Relaxed crystal structures

Y4Te3S4 (C2/m), relaxed in HSEsol:
{"group": "C2/m", "cell": {"a": 6.661, "b": 13.693, "c": 6.648, "beta": 103.07}, "sites": [["Y", "8j", 0.2396, 0.3394, 0.7441], ["Te", "2a", 0, 0, 0], ["Te", "4i", 0.3673, 0, 0.6342], ["S", "4g", 0, 0.2823, 0], ["S", "4h", 0, 0.2116, 0.5]]}

Ga2TeS2 (I41md), relaxed in HSEsol:
{"group": "I4_1md", "cell": {"a": 7.058, "c": 10.127}, "sites": [["Ga", "8b", 0, 0.2777, 0], ["S", "8b", 0, 0.2409, 0.7763], ["Te", "4a", 0, 0, 0.1599]]}

Al2TeS2 (I41md), relaxed in HSEsol:
{"group": "I4_1md", "cell": {"a": 7.023, "c": 10.066}, "sites": [["Al", "8b", 0, 0.2817, 0], ["S", "8b", 0, 0.241, 0.7766], ["Te", "4a", 0, 0, 0.1597]]}

Ag2TeS3 (Cc), relaxed in HSEsol:
{"group": "Cc", "cell": {"a": 6.763, "b": 11.461, "c": 7.807, "beta": 115.64}, "sites": [["Te", "4a", 0, 0.1445, 0], ["Ag", "4a", 0.0126, 0.4644, 0.0198], ["Ag", "4a", -0.0326, 0.7983, -0.0228], ["S", "4a", 0.613, 0.122, 0.8463], ["S", "4a", 0.0452, 0.2885, 0.802], ["S", "4a", 0.094, 0.9785, 0.8774]]}

Zn2TeS (I-42d), relaxed in HSEsol:
{"group": "I-42d", "cell": {"a": 5.717, "c": 11.382}, "sites": [["S", "4a", 0, 0, 0], ["Te", "4b", 0, 0, 0.5], ["Zn", "8d", 0.2097, 0.25, 0.125]]}

Al4TeS5 (Imm2), relaxed in HSEsol:
{"group": "Imm2", "cell": {"a": 6.722, "b": 6.996, "c": 10.291}, "sites": [["Al", "4d", 0, 0.2809, 0], ["Al", "4c", 0.2287, 0, 0.7493], ["S", "4d", 0, 0.2403, 0.7819], ["S", "4c", 0.2502, 0, 0.5293], ["Te", "2a", 0, 0, 0.1565], ["S", "2b", 0, 0.5, 0.3685]]}

Al2TeS2 (Cc), relaxed in HSEsol:
{"group": "Cc", "cell": {"a": 11.667, "b": 6.993, "c": 6.974, "beta": 120.5}, "sites": [["Al", "4a", 0.333, 0.0726, 0], ["Al", "4a", 0.6722, 0.0766, 0.0232], ["Te", "4a", 0.1192, 0.1133, 0.3109], ["S", "4a", 0.4638, 0.0587, 0.3785], ["S", "4a", 0.7879, 0.1058, 0.4033]]}

Cs2TeS3 (Cc), relaxed in HSEsol:
{"group": "Cc", "cell": {"a": 7.886, "b": 13.918, "c": 10.125, "beta": 123.48}, "sites": [["Te", "4a", 0, 0.1858, 0], ["Cs", "4a", 0.0897, 0.5072, 0.114], ["Cs", "4a", 0.0932, 0.8377, 0.115], ["S", "4a", 0.6459, 0.175, 0.8731], ["S", "4a", 0.0464, 0.3115, 0.8696], ["S", "4a", 0.0761, 0.0478, 0.9101]]}

Li6TeS2 (P-62m), relaxed in HSEsol:
{"group": "P-62m", "cell": {"a": 6.47, "c": 3.998}, "sites": [["Li", "3f", 0.2795, 0, 0], ["Li", "3g", 0.5658, 0, 0.5], ["Te", "1b", 0, 0, 0.5], ["S", "2c", "1/3", "2/3", 0]]}

Li6TeS2 (I4/mmm), relaxed in HSEsol:
{"group": "I4/mmm", "cell": {"a": 4.156, "c": 17.944}, "sites": [["Te", "2a", 0, 0, 0], ["S", "4e", 0, 0, 0.3271], ["Li", "8g", 0, 0.5, 0.0951], ["Li", "4d", 0, 0.5, 0.25]]}

K2TeS3 (Cc), relaxed in HSEsol:
{"group": "Cc", "cell": {"a": 7.404, "b": 12.96, "c": 9.166, "beta": 123.42}, "sites": [["Te", "4a", 0, 0.1734, 0], ["K", "4a", 0.0673, 0.5021, 0.0957], ["K", "4a", 0.0733, 0.835, 0.0958], ["S", "4a", 0.6222, 0.1686, 0.8638], ["S", "4a", 0.052, 0.312, 0.863], ["S", "4a", 0.0607, 0.0299, 0.8756]]}

Al2TeS2 (Cmc21), relaxed in HSEsol:
{"group": "Cmc2_1", "cell": {"a": 12.451, "b": 6.596, "c": 6.088}, "sites": [["Al", "8b", 0.1658, 0.1541, 0], ["S", "8b", 0.1876, 0.1682, 0.372], ["Te", "4a", 0, 0.3061, 0.8289]]}

Al2TeS2 (R3m), relaxed in HSEsol:
{"group": "R3m", "cell": {"a": 3.744, "c": 27.932}, "sites": [["S", "3a", 0, 0, 0], ["Al", "3a", 0, 0, 0.7047], ["S", "3a", 0, 0, 0.4215], ["Al", "3a", 0, 0, 0.5002], ["Te", "3a", 0, 0, 0.2158]]}
